Relaxed structures: Sc3P2Bi

One point defect at a time was put into Sc3P2Bi: Sc vacancy (3-fold site); Sc-on-Bi antisite. The perfect cell has 36 atoms. Its lattice was held, and the atoms relaxed.

Sc3P2Bi (P63/mmc), relaxed in PBEsol:
{"group": "P6_3/mmc", "cell": {"a": 3.742, "c": 20.227}, "sites": [["Bi", "2b", 0, 0, 0.25], ["P", "4f", "1/3", "2/3", 0.5751], ["Sc", "2a", 0, 0, 0], ["Sc", "4f", "1/3", "2/3", 0.143]]}

Sc3P2Bi (P63/mmc), relaxed in r2SCAN+SOC:
{"group": "P6_3/mmc", "cell": {"a": 3.833, "c": 19.971}, "sites": [["Bi", "2b", 0, 0, 0.25], ["P", "4f", "1/3", "2/3", 0.5767], ["Sc", "2a", 0, 0, 0], ["Sc", "4f", "1/3", "2/3", 0.1464]]}

A neutral Sc vacancy (3-fold site) in Sc3P2Bi (P63/mmc), 36-atom cell, relaxed in r2SCAN:
{"group": "P31m", "cell": {"a": 6.63, "c": 20.047}, "sites": [["Bi", "3c", 0, 0.6678, 0.7502], ["Bi", "3c", 0, 0.6755, 0.248], ["P", "1a", 0, 0, 0.5781], ["P", "1a", 0, 0, 0.9223], ["P", "2b", "1/3", "2/3", 0.5781], ["P", "2b", "1/3", "2/3", 0.9218], ["P", "3c", 0, 0.3341, 0.4263], ["P", "3c", 0, 0.3395, 0.0738], ["Sc", "1a", 0, 0, 0.358], ["Sc", "2b", "1/3", "2/3", 0.1399], ["Sc", "2b", "1/3", "2/3", 0.3569], ["Sc", "3c", 0, 0.3335, 0.6473], ["Sc", "3c", 0, 0.3352, 0.8534], ["Sc", "3c", 0, 0.667, 0.5021], ["Sc", "3c", 0, 0.6711, 0.0009]]}

A neutral Sc vacancy (3-fold site) in Sc3P2Bi (P63/mmc), 36-atom cell, relaxed in PBEsol:
{"group": "P31m", "cell": {"a": 6.481, "c": 20.227}, "sites": [["Bi", "3c", 0, 0.6674, 0.7502], ["Bi", "3c", 0, 0.6772, 0.2477], ["P", "1a", 0, 0, 0.5765], ["P", "1a", 0, 0, 0.9244], ["P", "2b", "1/3", "2/3", 0.5764], ["P", "2b", "1/3", "2/3", 0.9236], ["P", "3c", 0, 0.3313, 0.0743], ["P", "3c", 0, 0.3341, 0.4269], ["Sc", "1a", 0, 0, 0.3592], ["Sc", "2b", "1/3", "2/3", 0.1376], ["Sc", "2b", "1/3", "2/3", 0.3586], ["Sc", "3c", 0, 0.3334, 0.6443], ["Sc", "3c", 0, 0.3342, 0.8562], ["Sc", "3c", 0, 0.6669, 0.5015], ["Sc", "3c", 0, 0.6681, 0.0006]]}

A neutral Sc vacancy (3-fold site) in Sc3P2Bi (P63/mmc), 36-atom cell, relaxed in r2SCAN+SOC:
{"group": "P31m", "cell": {"a": 6.64, "c": 19.971}, "sites": [["Bi", "3c", 0, 0.6676, 0.7501], ["Bi", "3c", 0, 0.6754, 0.2481], ["P", "1a", 0, 0, 0.5782], ["P", "1a", 0, 0, 0.9223], ["P", "2b", "1/3", "2/3", 0.5782], ["P", "2b", "1/3", "2/3", 0.9218], ["P", "3c", 0, 0.3341, 0.4258], ["P", "3c", 0, 0.3394, 0.0743], ["Sc", "1a", 0, 0, 0.3576], ["Sc", "2b", "1/3", "2/3", 0.1402], ["Sc", "2b", "1/3", "2/3", 0.3566], ["Sc", "3c", 0, 0.3335, 0.6475], ["Sc", "3c", 0, 0.3352, 0.8532], ["Sc", "3c", 0, 0.667, 0.5021], ["Sc", "3c", 0, 0.6711, 0.001]]}

A neutral Sc-on-Bi antisite in Sc3P2Bi (P63/mmc), 36-atom cell, relaxed in r2SCAN:
{"group": "P-62m", "cell": {"a": 6.63, "c": 20.047}, "sites": [["Bi", "1b", 0, 0, 0.5], ["Bi", "2c", "1/3", "2/3", 0], ["Bi", "2d", "1/3", "2/3", 0.5], ["P", "6i", 0, 0.3334, 0.3285], ["P", "6i", 0, 0.6692, 0.1774], ["Sc", "1a", 0, 0, 0], ["Sc", "2e", 0, 0, 0.2534], ["Sc", "4h", "1/3", "2/3", 0.2527], ["Sc", "6i", 0, 0.3428, 0.1105], ["Sc", "6i", 0, 0.6669, 0.397]]}

A neutral Sc-on-Bi antisite in Sc3P2Bi (P63/mmc), 36-atom cell, relaxed in PBEsol:
{"group": "P-62m", "cell": {"a": 6.481, "c": 20.227}, "sites": [["Bi", "1b", 0, 0, 0.5], ["Bi", "2c", "1/3", "2/3", 0], ["Bi", "2d", "1/3", "2/3", 0.5], ["P", "6i", 0, 0.3335, 0.3264], ["P", "6i", 0, 0.6689, 0.1776], ["Sc", "1a", 0, 0, 0], ["Sc", "2e", 0, 0, 0.2523], ["Sc", "4h", "1/3", "2/3", 0.2513], ["Sc", "6i", 0, 0.3413, 0.1106], ["Sc", "6i", 0, 0.6671, 0.3935]]}

A neutral Sc-on-Bi antisite in Sc3P2Bi (P63/mmc), 36-atom cell, relaxed in r2SCAN+SOC:
{"group": "P-62m", "cell": {"a": 6.64, "c": 19.971}, "sites": [["Bi", "1b", 0, 0, 0.5], ["Bi", "2c", "1/3", "2/3", 0], ["Bi", "2d", "1/3", "2/3", 0.5], ["P", "6i", 0, 0.3334, 0.3287], ["P", "6i", 0, 0.6693, 0.1773], ["Sc", "1a", 0, 0, 0], ["Sc", "2e", 0, 0, 0.2535], ["Sc", "4h", "1/3", "2/3", 0.2528], ["Sc", "6i", 0, 0.343, 0.1104], ["Sc", "6i", 0, 0.6669, 0.3972]]}
